Relaxed structures from a DFT study of the aqueous equilibrium [Zn(H2O)6]²⁺ + C2H6O2 ⇌ [Zn(C2H6O2)(H2O)4]²⁺ + 2 H2O; ligand, in any protonation state: ethylene glycol

They can include metastable forms and fragments. Learned potentials proposed many of the starting structures.

A dissolved species (2 C, 16 H, 7 O and 1 Zn atoms, charge +2, singlet), relaxed in B3LYP-D4 in a continuum of water:
26
pbc="F F F"
Zn 0.373 -0.898 0.532
O -1.77 1.717 -0.225
C -0.891 2.335 -1.18
C -0.009 1.292 -1.831
O 0.871 0.628 -0.905
H -1.48 2.828 -1.969
H -0.274 3.098 -0.674
H -0.614 0.501 -2.292
H 0.593 1.776 -2.615
O 2.341 -0.751 1.311
O -0.031 -2.447 1.92
O 0.991 -2.343 -0.887
O -0.261 0.672 1.814
O -1.627 -1.044 -0.173
H 0.456 -2.395 2.759
H -1.965 -0.132 -0.314
H 2.544 0.097 1.739
H 1.389 -3.149 -0.519
H -0.884 1.203 1.26
H -2.498 2.322 -0.012
H 3.047 -0.887 0.657
H -1.714 -1.498 -1.027
H -0.776 0.37 2.58
H 1.624 -2.015 -1.546
H -0.966 -2.533 2.166
H 1.532 1.254 -0.568

A dissolved species (2 C, 14 H, 6 O and 1 Zn atoms, charge +2, singlet), relaxed in B3LYP-D4 in a continuum of water:
23
pbc="F F F"
Zn 0.044 -0.575 0.335
O 0.581 1.501 0.337
C 0.452 2.09 -0.973
C -0.843 1.578 -1.557
O -0.788 0.139 -1.511
H 1.309 1.79 -1.596
H 0.421 3.187 -0.894
H -1.704 1.93 -0.968
H -0.947 1.92 -2.598
O 1.102 -0.902 2.129
O 1.804 -1.194 -0.678
O -1.734 -0.081 1.383
O -0.739 -2.497 0.009
H 2.607 -0.716 -0.415
H -1.468 -2.765 0.593
H -2.018 -0.721 2.057
H 0.559 -0.875 2.934
H 1.751 -1.093 -1.643
H -1.697 0.777 1.838
H 1.455 1.699 0.712
H -0.088 -3.216 0.058
H 1.598 -1.736 2.176
H -1.655 -0.238 -1.731

A dissolved species (2 C, 16 H, 7 O and 1 Zn atoms, charge +2, singlet), relaxed in B3LYP-D4 in a continuum of water:
26
pbc="F F F"
Zn -0.071 0.932 0.615
O 1.112 -1.037 -1.963
C 0.351 -2.204 -1.61
C -0.928 -1.803 -0.906
O -0.704 -1.114 0.338
H 0.081 -2.767 -2.518
H 0.957 -2.857 -0.959
H -1.517 -1.116 -1.529
H -1.526 -2.707 -0.716
O -2.115 1.429 0.855
O -0.15 1.36 -1.457
O 1.94 0.335 0.262
O 0.417 2.96 1.002
O 0.138 0.527 2.693
H 1.777 -1.269 -2.629
H -0.282 -1.711 0.977
H -2.671 0.705 1.187
H -2.293 2.185 1.438
H 0.243 0.599 -1.941
H -1.05 1.463 -1.805
H 1.882 -0.264 -0.522
H 2.323 -0.198 0.977
H 0.869 3.108 1.849
H 0.983 3.375 0.33
H 0.879 -0.056 2.927
H -0.645 0.129 3.108

A dissolved species (2 C, 16 H, 7 O and 1 Zn atoms, charge +2, singlet), relaxed in B3LYP-D4 in a continuum of water:
26
pbc="F F F"
Zn -0.567 -0.888 0.119
O 1.699 1.672 0.626
C 1.514 2.274 -0.667
C 0.109 2.013 -1.166
O -0.178 0.616 -1.358
H 1.658 3.364 -0.599
H 2.255 1.864 -1.374
H -0.635 2.378 -0.445
H -0.034 2.544 -2.119
O 1.54 -1.047 0.352
O -1.045 -2.385 1.548
O -0.467 -2.314 -1.449
O -0.646 0.586 1.659
O -2.636 -0.686 -0.301
H -0.58 -2.314 2.398
H -3.21 -0.726 0.482
H 1.813 -1.547 1.138
H -1.279 -2.83 -1.581
H 0.169 1.131 1.584
H 2.486 2.048 1.05
H 1.827 -0.114 0.511
H -2.866 0.145 -0.748
H -0.634 0.213 2.555
H 0.248 -2.967 -1.369
H -0.891 -3.294 1.245
H 0.352 0.264 -2.092

A dissolved species with 12 outer waters (2 C, 38 H, 18 O and 1 Zn atoms, charge +2, singlet), relaxed in B3LYP-D4 in a continuum of water:
59
pbc="F F F"
Zn 0.098 0.287 -0.865
O 0.809 2.323 -1.428
C 0.929 2.427 -2.857
C -0.3 1.781 -3.456
O -0.391 0.452 -2.933
H 1.842 1.905 -3.185
H 0.988 3.484 -3.159
H -1.205 2.351 -3.185
H -0.21 1.758 -4.553
O 0.991 0.536 1.018
O 1.948 -0.582 -1.559
O -1.782 1.051 -0.232
O -0.6 -1.657 -0.717
H 2.792 -0.438 -1.063
H -1.384 -1.79 -0.128
H -2.005 0.841 0.712
H 0.474 0.77 1.827
H 2.135 -0.341 -2.479
H -1.788 2.041 -0.299
H 1.671 2.495 -0.976
H 0.073 -2.307 -0.403
H 1.526 -0.263 1.284
H -1.238 0.011 -3.23
O -2.646 -0.713 -3.698
H -2.504 -1.649 -3.91
H -3.175 -0.711 -2.862
O -3.847 -0.48 -1.258
H -3.193 0.187 -0.938
H -4.709 -0.037 -1.235
O 1.039 -3.503 0.454
H 1.396 -4.252 -0.048
H 0.265 -3.856 0.967
O -2.808 -2.01 0.873
H -3.387 -1.667 0.16
H -2.706 -1.248 1.488
O 4.188 -0.151 -0.055
H 5.069 -0.214 -0.454
H 4.012 0.807 0.087
O 1.563 -1.125 4.242
H 2.267 -0.911 4.872
H 2.02 -1.3 3.387
O 2.517 -1.563 1.689
H 3.269 -1.263 1.136
H 2.097 -2.327 1.225
O -1.411 3.714 -0.546
H -1.289 4.195 0.287
H -0.51 3.427 -0.816
O -0.104 0.867 3.497
H 0.499 0.178 3.885
H 0.057 1.687 3.987
O -2.44 0.316 2.292
H -3.195 0.751 2.718
H -1.649 0.51 2.855
O 2.938 2.296 0.253
H 2.267 1.766 0.747
H 3.169 3.044 0.824
O -1.273 -4.214 1.685
H -1.876 -3.485 1.417
H -1.279 -4.204 2.654

A dissolved species with 12 outer waters (2 C, 40 H, 19 O and 1 Zn atoms, charge +2, singlet), relaxed in B3LYP-D4 in a continuum of water:
62
pbc="F F F"
Zn -0.451 -0.213 -0.328
O 2.166 1.968 0.461
C 1.995 2.778 -0.707
C 0.556 2.723 -1.184
O 0.144 1.406 -1.564
H 2.246 3.828 -0.479
H 2.672 2.427 -1.506
H -0.127 3.061 -0.393
H 0.445 3.4 -2.046
O 1.692 -0.661 -0.076
O -0.915 -1.935 0.857
O -0.531 -1.44 -2.115
O -0.202 1.054 1.393
O -2.484 0.117 -0.565
H -0.108 -2.218 1.355
H -2.996 0.445 0.214
H 1.777 -1.176 0.764
H -0.968 -2.296 -1.899
H 0.682 1.478 1.275
H 3 2.222 0.932
H 2.069 0.233 0.111
H -2.724 0.695 -1.336
H -0.161 0.578 2.264
H 0.389 -1.662 -2.4
H -1.194 -2.687 0.286
H 0.581 1.156 -2.425
O -1.721 -3.705 -1.097
H -1.31 -4.573 -1.236
H -2.674 -3.848 -1.214
O -2.028 3.057 1.893
H -1.315 2.414 1.661
H -2.075 3.665 1.139
O -2.615 -1.201 2.945
H -3.096 -0.42 2.59
H -2.127 -1.548 2.165
O -3.081 1.547 -2.793
H -2.526 1.039 -3.433
H -2.696 2.436 -2.775
O 2.765 -4.093 3.474
H 3.686 -4.168 3.179
H 2.386 -4.972 3.313
O -1.436 -0.067 -4.306
H -1.818 -0.626 -5
H -1.216 -0.674 -3.558
O 2.145 -1.567 -2.598
H 2.713 -2.339 -2.739
H 2.219 -1.324 -1.645
O -3.777 0.998 1.676
H -3.281 1.846 1.811
H -4.718 1.227 1.651
O 1.239 0.731 -3.912
H 0.387 0.447 -4.305
H 1.67 -0.101 -3.622
O -0.18 -0.312 3.73
H -1.12 -0.622 3.638
H -0.129 0.179 4.563
O 1.392 -2.052 2.244
H 1.006 -1.486 2.947
H 1.879 -2.786 2.688
O 4.436 2.716 1.719
H 4.316 2.838 2.674
H 5.15 2.062 1.644
